Relaxed structures from a DFT study of F on O's site next to Ga on Sn's site in SnO2 (P42/mnm)

They can include metastable forms, forms that only their symmetry keeps from distorting, and reference structures, such as a clean host or a free molecule. Many lattices were held, and may come from another functional. Learned potentials proposed many of the starting structures, and made any amorphous part.

A supercell with the defect (1 F, 1 Ga, 79 O and 39 Sn atoms), relaxed in r2SCAN:
120
Lattice="9.5191 -4.7596 -6.4013 -4.7596 -9.5191 6.4013 -9.5191 4.7596 -6.4013" pbc="T T T"
F 0.95 -0.951 -11.178
O 1.443 -3.297 -9.622
O -1.422 -1.446 -9.609
O -3.281 1.447 -9.603
O -3.837 -5.684 -8.005
O -0.921 -3.835 -8.004
O 3.829 -3.832 -8.014
Sn -2.374 -2.383 -8.008
Sn 2.361 -2.374 -8.005
O -3.825 -0.921 -8.018
O 0.904 -0.905 -8.029
O -5.696 0.947 -7.991
O -3.358 -8.124 -6.392
O -1.471 -6.236 -6.407
O 3.305 -6.209 -6.404
Sn -4.759 -4.758 -6.405
Sn -0.011 -4.775 -6.404
Sn 4.755 -4.745 -6.4
O -3.301 -3.306 -6.407
O 1.439 -3.302 -6.406
O 6.206 -3.29 -6.403
O -6.211 -1.455 -6.403
O -1.452 -1.46 -6.405
Sn -4.739 -0.013 -6.417
Sn 0.002 -0.004 -6.385
O -8.066 1.459 -6.371
O -3.308 1.464 -6.4
O -5.639 -8.638 -4.864
O -0.935 -8.598 -4.798
O 3.849 -8.58 -4.805
Sn -7.112 -7.16 -4.811
Sn -2.418 -7.168 -4.824
Sn 2.385 -7.136 -4.802
Sn 7.165 -7.096 -4.823
O -3.837 -5.682 -4.802
O 0.924 -5.685 -4.802
O 5.683 -5.664 -4.797
O -5.675 -3.83 -4.798
O -0.929 -3.848 -4.803
O 3.824 -3.824 -4.801
Sn -7.135 -2.384 -4.8
Sn -2.376 -2.392 -4.798
Sn 2.365 -2.38 -4.796
O -8.592 -0.927 -4.798
O -3.82 -0.936 -4.807
O 0.92 -0.926 -4.79
O -5.646 0.877 -4.797
Sn -7.061 2.295 -4.798
O -1.474 -10.972 -3.219
Sn 0.001 -9.516 -3.204
Sn 4.773 -9.507 -3.205
Sn -4.835 -9.443 -3.179
O -3.314 -8.093 -3.207
O 1.457 -8.063 -3.203
O 6.234 -8.045 -3.218
O -6.192 -6.231 -3.205
O -1.47 -6.234 -3.215
O 3.301 -6.205 -3.199
Sn -9.525 -4.763 -3.204
Sn -0.009 -4.773 -3.2
Sn -4.745 -4.75 -3.198
Sn 4.746 -4.738 -3.198
O -8.064 -3.308 -3.199
O -3.29 -3.295 -3.179
O 1.439 -3.301 -3.19
O -10.983 -1.473 -3.184
O -6.206 -1.461 -3.198
O -1.449 -1.455 -3.209
Sn -9.536 -0.014 -3.202
Sn -4.728 -0.026 -3.189
Sn 0.001 -0.003 -3.168
O -3.311 1.463 -3.207
Sn 2.383 -11.894 -1.607
O 0.916 -10.448 -1.606
O -5.706 -8.57 -1.564
O -0.928 -8.604 -1.601
O 3.845 -8.584 -1.605
Sn -7.15 -7.112 -1.594
Sn -2.376 -7.146 -1.603
Sn 2.38 -7.139 -1.6
O -8.606 -5.68 -1.598
O -3.83 -5.691 -1.599
O 0.92 -5.689 -1.595
O -10.453 -3.849 -1.598
O -5.683 -3.838 -1.6
O -0.916 -3.84 -1.597
Sn -11.94 -2.423 -1.583
Sn -7.138 -2.381 -1.6
Sn -2.33 -2.346 -1.58
Sn 2.33 -2.337 -1.585
O -8.592 -0.922 -1.604
O -3.819 -0.919 -1.583
O 0.885 -0.887 -1.537
Ga 4.653 -14.171 -0.108
O -1.47 -10.973 -0.004
O 3.297 -10.96 -0.002
Sn 0.005 -9.532 0.003
O -3.303 -8.067 -0.001
O 1.459 -8.071 0
O -10.986 -6.217 0.031
O -6.216 -6.194 0.003
O -1.453 -6.22 0.001
Sn -9.527 -4.754 0.005
Sn -0.004 -4.762 0.006
Sn -4.743 -4.747 -0.001
O -8.065 -3.302 0.002
O -3.285 -3.285 -0.003
O -1.388 -1.406 0.011
O 0.929 -10.459 1.607
O -5.681 -8.595 1.611
O -0.923 -8.599 1.596
Sn -7.129 -7.136 1.601
Sn -2.378 -7.14 1.604
O -8.602 -5.688 1.599
O -3.829 -5.68 1.597
O -0.928 -3.834 1.602
O -1.472 -10.969 3.208
O -3.309 -8.069 3.19
O -6.22 -6.19 3.195
O -5.703 -8.574 4.793
